Relaxed structures from a DFT study of N on O's site in a stack of monoclinic HfO2(010) between W(110) electrodes with 5.6 more O per nm²

They can include metastable forms and reference structures, such as a clean host or a free molecule. Learned potentials proposed many of the starting structures, and made any amorphous part.

A periodic cell (Hf56NO123W75), relaxed in r2SCAN:
255
Lattice="10.59 0 0 -1.6816 10.0883 0 -0.566 0.2273 30.3975" pbc="T T T"
W 2.518 0.909 0.046
W 5.669 6.882 0.012
W 10.466 0.1 0.141
W 2.667 3.527 0.069
W 0.256 5.519 0.092
W 3.065 8.842 0.075
W 6.402 0.482 2.147
W 9.105 1.155 2.222
W 3.963 2.497 2.232
W 6.658 3.168 2.163
W 9.358 3.834 2.213
W 4.188 5.187 2.203
W 6.891 5.86 2.166
W -1.007 6.544 2.207
W 1.693 7.189 2.249
W 4.448 7.886 2.157
W 7.154 8.549 2.18
W 1.994 9.881 2.205
W 1.22 1.834 2.27
W 1.455 4.507 2.252
W -0.723 9.225 2.252
W 5.169 1.488 4.397
W 7.872 2.155 4.44
W 2.708 3.503 4.441
W 5.431 4.173 4.418
W 8.139 4.852 4.45
W 2.968 6.192 4.421
W 5.677 6.86 4.425
W 8.386 7.534 4.448
W 3.227 8.891 4.42
W 5.929 9.549 4.431
W 10.318 0.137 4.466
W 2.433 0.811 4.454
W -0.024 2.838 4.458
W 0.243 5.516 4.493
W 0.501 8.206 4.46
W 3.921 2.481 6.622
W 6.652 3.174 6.649
W 4.19 5.158 6.641
W 2.041 9.889 6.631
W 6.388 0.455 6.682
W 9.11 1.15 6.71
W 1.213 1.82 6.656
W 9.355 3.839 6.742
W 1.46 4.499 6.675
W 6.917 5.845 6.662
W 1.762 7.208 6.688
W 4.441 7.856 6.678
W 7.165 8.548 6.691
W -0.736 9.198 6.714
W -0.995 6.511 6.763
W 2.423 0.778 8.819
W 5.159 1.553 8.811
W 5.329 4.182 8.786
W 5.61 6.899 8.775
W 0.643 8.258 8.769
W 5.877 9.587 8.822
W 10.355 0.159 8.893
W 7.763 2.14 8.902
W 2.671 3.38 8.901
W 2.932 6.076 8.851
W 0.003 2.857 8.96
W 8.057 4.799 8.994
W 0.388 5.504 8.958
W 8.24 7.496 9.008
W 3.188 8.882 9.034
O -0.464 7.156 10.11
O 4.936 8.304 10.202
O -0.76 4.486 10.298
O 4.713 5.7 10.377
O 8.196 8.96 10.49
O 7.84 0.741 10.566
O -0.251 1.518 10.641
O 7.803 3.366 10.623
O 5.145 0.736 10.701
O 1.819 5.868 10.664
O 7.671 6.216 10.694
O 2.429 0.67 10.831
O 2.035 8.48 10.753
O 3.064 3.331 10.912
Hf 6.539 2.039 11.594
Hf 1.439 2.208 11.655
Hf 5.953 7.131 11.701
Hf 0.703 7.234 11.822
Hf 9.338 0.095 12.028
Hf 8.412 4.804 12.069
Hf 3.16 4.964 12.069
Hf 2.223 10.085 12.149
O 6.033 8.907 12.637
O 6.642 3.868 12.696
O 1.422 3.953 12.744
O 0.623 8.91 12.881
O -0.713 6.223 12.963
O 4.61 6.31 12.991
O 0.118 1.286 13.143
O 7.999 1.337 13.118
O 5.359 1.281 13.176
O 7.225 6.269 13.209
O 1.961 6.35 13.24
O 2.714 1.352 13.268
O 9.352 3.814 13.537
O 3.293 8.874 13.458
O 8.533 8.925 13.479
O 4.03 3.898 13.582
Hf 4.973 9.959 14.18
Hf 0.482 4.914 14.266
Hf 5.787 4.908 14.253
Hf -0.381 10.008 14.293
Hf 9.325 2.127 14.7
Hf 4.041 2.162 14.722
Hf 3.221 7.231 14.697
Hf 8.487 7.225 14.656
O 0.486 3.187 15.33
O 5.797 3.195 15.332
O -0.372 8.235 15.332
O 4.99 8.223 15.251
O 7.896 0.776 15.628
O 2.627 0.761 15.736
O -0.892 5.803 15.731
O 1.765 5.807 15.714
O 7.066 5.79 15.703
O 5.282 0.735 15.773
O -0.026 0.752 15.796
O 4.42 5.818 15.751
O 7.575 8.242 16.112
O 2.315 8.256 16.141
O 3.147 3.214 16.187
O 8.445 3.192 16.167
Hf 6.709 2.122 16.831
Hf 0.553 7.191 16.837
Hf 5.864 7.189 16.825
Hf 1.403 2.156 16.865
Hf 3.14 4.95 17.278
Hf 8.43 4.934 17.268
Hf 2.314 9.99 17.28
Hf 7.613 9.951 17.313
O 5.784 8.955 17.839
O 1.398 3.913 17.909
O 6.691 3.875 17.906
O 0.599 8.926 17.907
O 5.414 1.28 18.296
O 0.123 1.356 18.306
O -0.723 6.305 18.272
O 4.57 6.323 18.282
O 2.77 1.291 18.364
O 8.049 1.283 18.371
O 1.926 6.347 18.368
O 7.205 6.314 18.36
O 4.043 3.893 18.764
O 9.325 3.888 18.768
O 3.209 8.942 18.778
N 8.473 8.953 18.783
Hf 0.483 4.928 19.43
Hf 5.797 4.925 19.419
Hf -0.386 9.935 19.396
Hf 4.972 9.975 19.416
Hf 3.217 7.199 19.85
Hf 8.509 7.245 19.836
Hf 4.045 2.137 19.854
Hf 9.355 2.135 19.859
O 0.5 3.189 20.505
O 5.792 3.189 20.514
O -0.298 8.221 20.514
O 4.996 8.234 20.489
O 2.642 0.745 20.892
O 7.934 0.74 20.906
O 1.798 5.803 20.861
O 7.068 5.801 20.891
O -0.014 0.772 21.029
O 5.29 0.755 20.978
O -0.83 5.781 20.978
O 4.44 5.812 20.96
O 3.131 3.194 21.316
O 8.429 3.191 21.336
O 2.335 8.234 21.364
O 7.642 8.22 21.435
Hf 1.414 2.118 22.006
Hf 6.711 2.138 22.013
Hf 0.582 7.169 21.999
Hf 5.885 7.202 22.009
Hf 3.158 4.932 22.404
Hf 8.45 4.946 22.423
Hf 2.328 9.98 22.439
Hf 7.61 9.974 22.484
O 1.426 3.871 23.07
O 6.72 3.869 23.112
O 0.578 8.908 23.132
O 5.859 8.929 23.145
O 2.78 1.276 23.503
O 5.432 1.273 23.524
O 1.96 6.327 23.498
O 4.604 6.346 23.485
O -0.714 6.351 23.488
O 0.131 1.244 23.57
O 8.064 1.271 23.576
O 7.248 6.326 23.57
O 4.091 3.897 23.863
O 9.353 3.869 23.878
O 3.234 8.929 23.956
O 8.485 8.926 24.031
Hf 0.516 4.931 24.527
Hf 5.828 4.956 24.557
Hf -0.335 9.908 24.587
Hf 4.947 9.949 24.639
Hf 3.993 2.188 24.993
Hf 3.266 7.165 25.024
Hf 9.292 2.169 25.053
Hf 8.532 7.172 25.107
O 0.403 3.227 25.645
O 5.639 3.322 25.765
O 4.948 8.249 25.823
O 1.867 5.77 25.946
O -0.374 8.268 25.851
O 2.541 0.789 25.969
O 7.826 0.782 26.11
O -0.789 5.779 26.078
O 4.503 5.809 26.137
O 7.152 5.775 26.065
O 5.183 0.905 26.299
O 2.963 3.228 26.356
O 8.219 3.261 26.376
O 2.274 8.312 26.411
O -0.182 0.875 26.506
O 7.5 8.27 26.586
Hf 0.77 7.015 27.137
Hf 6.586 2.338 27.23
Hf 5.958 6.992 27.206
Hf 1.248 2.343 27.266
Hf 2.042 10.011 27.434
Hf 7.377 9.972 27.64
Hf 3.492 4.724 27.683
Hf 8.851 4.78 27.698
O -0.51 3.171 28.298
O 2.432 6.35 28.414
O 2.315 1.047 28.462
O 1.924 3.787 28.503
O -0.237 5.947 28.498
O 7.505 1.05 28.644
O 4.797 3.05 28.58
O 1.025 8.573 28.634
O 7.302 3.709 28.718
O 5.064 5.776 28.696
O 7.668 6.34 28.65
O 5.822 8.42 28.767
O -1.816 9.043 29.014
O 3.396 10.241 29.034
W -0.522 2.998 30.272
W 7.862 7.679 30.336
W -0.111 8.48 30.333
W 5.419 9.825 30.289
W 4.613 1.768 30.356
W 7.458 2.355 30.375
W 4.831 4.391 30.356
W 7.594 5.048 30.373
W 2.396 6.424 30.394

A periodic cell (Hf56NO123W75), relaxed in r2SCAN:
255
Lattice="10.59 0 0 -1.6816 10.0883 0 -0.566 0.2273 30.3975" pbc="T T T"
W 2.517 0.905 0.043
W 5.672 6.878 0.01
W 10.465 0.093 0.137
W 2.666 3.523 0.067
W 0.257 5.514 0.089
W 3.064 8.837 0.072
W 6.402 0.476 2.144
W 9.106 1.15 2.22
W 3.963 2.491 2.23
W 6.659 3.162 2.162
W 9.358 3.829 2.211
W 1.455 4.501 2.249
W 4.189 5.181 2.199
W 6.892 5.854 2.164
W -1.007 6.538 2.204
W 1.694 7.183 2.247
W 4.449 7.88 2.152
W 7.154 8.544 2.18
W -0.723 9.219 2.249
W 1.993 9.876 2.202
W 1.219 1.828 2.267
W 5.17 1.481 4.393
W 7.873 2.148 4.436
W 2.708 3.496 4.438
W 5.432 4.165 4.413
W 8.14 4.845 4.448
W 2.969 6.186 4.416
W 5.677 6.852 4.422
W 8.387 7.528 4.446
W 3.228 8.884 4.415
W 5.93 9.542 4.428
W 10.318 0.132 4.465
W 2.433 0.805 4.451
W -0.023 2.831 4.457
W 0.242 5.508 4.49
W 0.501 8.2 4.456
W 3.922 2.471 6.617
W 6.652 3.165 6.647
W 4.192 5.148 6.636
W 2.042 9.882 6.624
W 6.391 0.447 6.677
W 9.109 1.143 6.712
W 1.215 1.812 6.655
W 9.355 3.832 6.739
W 1.461 4.492 6.672
W 6.92 5.838 6.657
W 1.761 7.198 6.678
W 4.447 7.846 6.669
W 7.166 8.541 6.69
W -0.735 9.191 6.711
W -0.993 6.505 6.761
W 2.426 0.767 8.822
W 5.154 1.536 8.815
W 5.332 4.174 8.772
W 5.62 6.891 8.775
W 0.638 8.249 8.76
W 5.864 9.591 8.83
W 10.354 0.155 8.888
W 7.757 2.136 8.908
W 2.673 3.371 8.897
W 2.936 6.058 8.853
W 0.001 2.851 8.958
W 8.061 4.796 8.992
W 0.389 5.5 8.955
W 8.239 7.491 9.006
W 3.196 8.827 8.983
O -0.455 7.153 10.114
O 4.923 8.301 10.194
O -0.754 4.481 10.296
O 4.718 5.69 10.369
O 8.194 8.957 10.486
O 7.829 0.742 10.575
O -0.251 1.515 10.637
O 7.805 3.372 10.626
O 1.834 5.865 10.661
O 7.674 6.212 10.688
O 2.07 8.494 10.74
O 2.427 0.659 10.828
O 5.112 0.891 10.757
O 3.068 3.328 10.903
Hf 6.563 2.056 11.639
Hf 1.446 2.203 11.65
Hf 5.957 7.131 11.7
Hf 0.726 7.241 11.816
Hf 9.346 0.092 12.027
Hf 8.425 4.813 12.071
Hf 3.175 4.954 12.073
Hf 2.243 10.096 12.149
O 6.038 8.91 12.626
O 1.438 3.948 12.743
O 6.663 3.879 12.718
O 0.631 8.918 12.863
O -0.696 6.229 12.957
O 4.619 6.306 12.988
O 0.131 1.285 13.134
O 8.015 1.335 13.132
O 5.385 1.275 13.214
O 1.975 6.348 13.237
O 7.235 6.282 13.202
O 2.73 1.353 13.267
O 9.374 3.816 13.53
O 3.301 8.877 13.464
O 8.536 8.93 13.485
O 4.047 3.889 13.581
Hf 4.989 9.949 14.192
Hf 0.5 4.915 14.259
Hf 5.799 4.921 14.278
Hf -0.369 10.007 14.289
Hf 8.507 7.216 14.648
Hf 9.347 2.131 14.701
Hf 4.059 2.161 14.729
Hf 3.239 7.225 14.698
O 5.022 8.201 15.222
O 0.501 3.19 15.333
O 5.805 3.196 15.344
O -0.334 8.224 15.304
O 7.937 0.762 15.645
O 2.641 0.755 15.739
O -0.867 5.802 15.73
O 1.777 5.805 15.712
O 4.416 5.802 15.747
O 7.103 5.785 15.693
O 5.305 0.728 15.786
O -0.012 0.76 15.788
O 7.647 8.231 16.135
O 3.148 3.2 16.196
O 8.453 3.195 16.158
O 2.343 8.247 16.162
Hf 6.722 2.116 16.845
Hf 0.565 7.192 16.828
Hf 1.404 2.139 16.863
Hf 5.875 7.239 16.864
Hf 8.432 4.94 17.247
Hf 3.149 4.946 17.272
Hf 7.556 9.933 17.304
Hf 2.33 9.986 17.282
O 1.4 3.896 17.913
O 6.695 3.887 17.898
O 0.565 8.938 17.894
N 5.83 8.957 17.89
O 0.131 1.281 18.325
O 5.411 1.292 18.303
O -0.724 6.327 18.269
O 4.564 6.312 18.294
O 2.772 1.284 18.378
O 8.076 1.357 18.374
O 1.923 6.338 18.364
O 7.229 6.316 18.374
O 4.048 3.886 18.762
O 9.339 3.901 18.758
O 8.536 8.923 18.769
O 3.151 8.959 18.819
Hf 0.49 4.93 19.411
Hf 5.794 4.925 19.409
Hf -0.328 9.974 19.415
Hf 4.976 9.961 19.389
Hf 4.059 2.143 19.861
Hf 9.349 2.156 19.86
Hf 3.209 7.204 19.857
Hf 8.504 7.196 19.856
O 0.498 3.197 20.506
O 5.796 3.2 20.517
O -0.331 8.235 20.507
O 4.934 8.248 20.547
O 2.63 0.74 20.884
O 7.935 0.75 20.904
O 1.782 5.808 20.862
O 7.072 5.815 20.887
O -0.014 0.76 21.004
O 5.261 0.791 21.023
O -0.862 5.804 20.959
O 4.437 5.803 20.965
O 3.122 3.192 21.317
O 8.422 3.201 21.335
O 2.303 8.238 21.367
O 7.614 8.246 21.369
Hf 1.407 2.125 22.007
Hf 6.703 2.132 22.014
Hf 0.573 7.183 21.997
Hf 5.867 7.207 22.005
Hf 3.151 4.933 22.404
Hf 8.44 4.941 22.435
Hf 2.33 9.979 22.453
Hf 7.602 9.982 22.471
O 1.418 3.871 23.07
O 6.715 3.871 23.113
O 0.57 8.91 23.138
O 5.873 8.925 23.155
O 2.777 1.28 23.496
O 5.436 1.274 23.55
O -0.719 6.346 23.478
O 1.951 6.329 23.496
O 4.597 6.348 23.486
O 0.124 1.245 23.556
O 8.063 1.271 23.572
O 7.244 6.331 23.564
O 4.085 3.898 23.862
O 9.347 3.868 23.88
O 3.24 8.924 23.951
O 8.485 8.919 24.007
Hf 0.51 4.933 24.527
Hf 5.821 4.958 24.557
Hf -0.346 9.912 24.587
Hf 4.951 9.945 24.642
Hf 3.992 2.188 24.994
Hf 3.26 7.162 25.026
Hf 9.286 2.167 25.056
Hf 8.524 7.176 25.104
O 0.397 3.226 25.641
O 5.633 3.325 25.767
O 4.941 8.246 25.827
O -0.384 8.271 25.848
O 1.859 5.77 25.944
O 2.539 0.789 25.964
O 7.824 0.782 26.11
O -0.796 5.782 26.073
O 4.496 5.808 26.137
O 7.145 5.776 26.058
O 5.179 0.906 26.306
O 2.957 3.228 26.354
O 8.213 3.261 26.372
O 2.264 8.314 26.403
O -0.184 0.869 26.495
O 7.495 8.271 26.58
Hf 0.763 7.017 27.135
Hf 6.579 2.338 27.232
Hf 5.953 6.991 27.206
Hf 1.244 2.341 27.263
Hf 2.037 10.01 27.434
Hf 7.374 9.97 27.643
Hf 3.489 4.721 27.684
Hf 8.848 4.777 27.696
O -0.515 3.165 28.294
O 2.429 6.349 28.409
O 2.307 1.043 28.457
O 1.92 3.784 28.502
O -0.237 5.94 28.493
O 7.501 1.048 28.642
O 4.795 3.046 28.576
O 7.665 6.336 28.647
O 1.021 8.57 28.63
O 7.3 3.706 28.715
O 5.063 5.773 28.694
O 5.816 8.421 28.758
O -1.817 9.036 29.012
O 3.392 10.237 29.033
W -0.523 2.992 30.269
W 7.861 7.673 30.337
W -0.111 8.476 30.332
W 5.422 9.819 30.287
W 4.612 1.763 30.355
W 7.456 2.351 30.374
W 4.831 4.387 30.354
W 7.592 5.044 30.371
W 2.393 6.42 30.389

A periodic cell (Hf56NO123W75), relaxed in HSE06:
255
Lattice="10.59 0 0 -1.6816 10.0883 0 -0.566 0.2273 30.3975" pbc="T T T"
W 2.523 0.91 0.049
W 2.953 6.188 -0.003
W 2.674 3.521 0.08
W 0.245 5.531 0.103
W 5.668 6.863 0.052
W 3.064 8.843 0.087
W 10.48 0.111 0.16
W 6.401 0.486 2.154
W 9.108 1.157 2.222
W 3.964 2.497 2.24
W 6.662 3.171 2.167
W 9.357 3.837 2.216
W 1.453 4.507 2.248
W 4.184 5.185 2.21
W 6.898 5.864 2.167
W -1.005 6.546 2.215
W 4.446 7.884 2.163
W 7.154 8.554 2.188
W 1.994 9.877 2.205
W 1.223 1.831 2.276
W 1.693 7.188 2.251
W -0.724 9.221 2.251
W 5.169 1.488 4.396
W 7.874 2.155 4.442
W 2.709 3.503 4.442
W 5.435 4.175 4.417
W 2.967 6.19 4.417
W 5.678 6.86 4.429
W 8.386 7.533 4.446
W 3.226 8.894 4.422
W 5.931 9.548 4.435
W 10.321 0.138 4.468
W 2.431 0.812 4.454
W -0.022 2.839 4.453
W 8.142 4.852 4.451
W 0.242 5.519 4.488
W 0.502 8.207 4.459
W 1.219 1.818 6.647
W 3.927 2.482 6.617
W 6.656 3.176 6.641
W 4.192 5.159 6.638
W 2.044 9.888 6.632
W 6.389 0.454 6.683
W 9.117 1.149 6.707
W 9.361 3.838 6.734
W 1.461 4.497 6.67
W 6.921 5.846 6.658
W 1.764 7.209 6.691
W 4.435 7.856 6.674
W 7.167 8.552 6.688
W -0.736 9.196 6.712
W -0.993 6.512 6.756
W 2.428 0.785 8.801
W 5.167 1.565 8.801
W 5.331 4.194 8.775
W 2.932 6.08 8.844
W 5.604 6.909 8.754
W 0.659 8.253 8.771
W 5.881 9.59 8.802
W 10.367 0.155 8.885
W 7.754 2.144 8.893
W 0.003 2.856 8.947
W 2.672 3.386 8.887
W 8.07 4.795 8.993
W 0.401 5.5 8.958
W 8.255 7.486 9
W 3.189 8.924 9.06
O -0.461 7.141 10.087
O 4.959 8.301 10.177
O -0.762 4.465 10.27
O 4.712 5.712 10.323
O 7.856 0.747 10.543
O 8.199 8.957 10.467
O 5.167 0.625 10.645
O -0.24 1.503 10.618
O 7.798 3.36 10.607
O 1.811 5.868 10.655
O 7.696 6.199 10.675
O 1.998 8.469 10.732
O 2.45 0.687 10.818
O 3.042 3.341 10.896
Hf 6.529 2.023 11.558
Hf 1.44 2.202 11.636
Hf 5.962 7.122 11.679
Hf 0.693 7.223 11.814
Hf 7.655 10.174 12.012
Hf 8.403 4.784 12.062
Hf 3.147 4.953 12.065
Hf 2.211 10.069 12.131
O 6.041 8.892 12.614
O 6.648 3.846 12.69
O 1.431 3.941 12.748
O 0.621 8.903 12.867
O -0.715 6.207 12.961
O 4.614 6.291 12.957
O 0.115 1.273 13.123
O 5.349 1.267 13.132
O 7.995 1.312 13.113
O 1.959 6.343 13.231
O 7.225 6.254 13.185
O 2.711 1.333 13.264
O 3.296 8.868 13.448
O 9.366 3.802 13.521
O 8.535 8.916 13.47
O 4.037 3.888 13.569
Hf 4.97 9.946 14.168
Hf 0.483 4.902 14.262
Hf 5.788 4.902 14.253
Hf -0.387 9.997 14.286
Hf 8.495 7.207 14.639
Hf 9.33 2.119 14.689
Hf 4.042 2.159 14.709
Hf 3.229 7.223 14.688
O 5.005 8.205 15.213
O 0.476 3.183 15.338
O 5.788 3.185 15.329
O -0.357 8.219 15.308
O 7.919 0.761 15.633
O 2.625 0.755 15.738
O -0.879 5.801 15.728
O 1.765 5.805 15.708
O 4.407 5.804 15.731
O 7.09 5.783 15.679
O 5.288 0.73 15.752
O -0.027 0.758 15.781
O 8.432 3.189 16.145
O 2.325 8.244 16.149
O 7.628 8.226 16.121
O 3.13 3.196 16.178
Hf 6.714 2.113 16.833
Hf 0.558 7.19 16.827
Hf 1.396 2.137 16.86
Hf 5.869 7.235 16.85
Hf 8.422 4.929 17.242
Hf 3.142 4.939 17.264
Hf 7.545 9.923 17.299
Hf 2.321 9.98 17.273
O 1.406 3.89 17.918
O 6.693 3.88 17.895
O 0.571 8.932 17.899
N 5.832 8.947 17.893
O 0.128 1.271 18.324
O 5.406 1.278 18.29
O -0.727 6.317 18.269
O 4.559 6.301 18.287
O 2.769 1.274 18.377
O 8.071 1.346 18.367
O 1.92 6.328 18.36
O 7.225 6.304 18.368
O 9.344 3.894 18.748
O 4.053 3.88 18.751
O 8.542 8.918 18.759
O 3.156 8.954 18.809
Hf 0.486 4.926 19.412
Hf 5.788 4.922 19.407
Hf -0.332 9.971 19.418
Hf 4.972 9.954 19.386
Hf 4.057 2.144 19.86
Hf 9.345 2.155 19.857
Hf 3.208 7.205 19.854
Hf 8.501 7.197 19.853
O 0.485 3.199 20.514
O 5.785 3.201 20.519
O -0.345 8.237 20.515
O 4.922 8.25 20.556
O 2.627 0.747 20.889
O 7.931 0.755 20.905
O 1.779 5.816 20.862
O 7.068 5.823 20.885
O -0.017 0.767 21.007
O 5.257 0.8 21.027
O -0.866 5.81 20.959
O 4.435 5.81 20.968
O 3.113 3.196 21.312
O 8.411 3.204 21.329
O 2.295 8.244 21.363
O 7.602 8.25 21.365
Hf 1.41 2.131 22.012
Hf 6.704 2.136 22.016
Hf 0.576 7.188 22.001
Hf 5.868 7.211 22.01
Hf 3.15 4.932 22.409
Hf 8.438 4.94 22.434
Hf 2.333 9.977 22.46
Hf 7.604 9.98 22.476
O 1.428 3.873 23.08
O 6.724 3.872 23.12
O 0.585 8.911 23.151
O 5.887 8.921 23.175
O 2.784 1.277 23.505
O -0.716 6.345 23.484
O 1.957 6.327 23.496
O 4.599 6.347 23.499
O 0.131 1.242 23.563
O 5.444 1.266 23.562
O 8.07 1.268 23.576
O 7.248 6.325 23.562
O 4.095 3.897 23.864
O 9.358 3.872 23.877
O 3.257 8.924 23.959
O 8.502 8.921 24.008
Hf 0.512 4.941 24.535
Hf 5.82 4.959 24.562
Hf -0.334 9.917 24.598
Hf 4.961 9.947 24.656
Hf 4.003 2.193 25.007
Hf 3.264 7.171 25.043
Hf 9.293 2.183 25.057
Hf 8.531 7.185 25.11
O 0.398 3.238 25.655
O 5.64 3.33 25.78
O 1.851 5.802 25.94
O -0.387 8.278 25.862
O 4.934 8.262 25.876
O 2.561 0.79 25.976
O 7.842 0.796 26.116
O -0.797 5.791 26.086
O 7.132 5.808 26.051
O 4.5 5.816 26.155
O 5.189 0.92 26.331
O 2.968 3.239 26.366
O 8.221 3.271 26.385
O 2.263 8.329 26.422
O -0.167 0.884 26.491
O 7.491 8.288 26.598
Hf 6.593 2.347 27.249
Hf 0.77 7.028 27.15
Hf 5.969 6.987 27.22
Hf 1.265 2.352 27.273
Hf 2.055 10.02 27.465
Hf 7.41 9.998 27.644
Hf 3.509 4.716 27.717
Hf 8.882 4.765 27.723
O -0.491 3.164 28.31
O 2.427 6.342 28.427
O 2.312 1.043 28.462
O 1.939 3.782 28.515
O -0.23 5.959 28.506
O 7.516 1.032 28.646
O 4.816 3.053 28.601
O 7.689 6.319 28.645
O 7.321 3.701 28.733
O 5.07 5.787 28.715
O 1.048 8.578 28.666
O 5.984 8.361 28.903
O -1.808 9.058 29.021
O 3.444 10.223 29.068
W -0.507 2.997 30.274
W 7.818 7.692 30.282
W -0.126 8.478 30.336
W 5.396 9.841 30.302
W 4.614 1.756 30.371
W 7.474 2.35 30.382
W 4.84 4.382 30.371
W 7.605 5.051 30.376
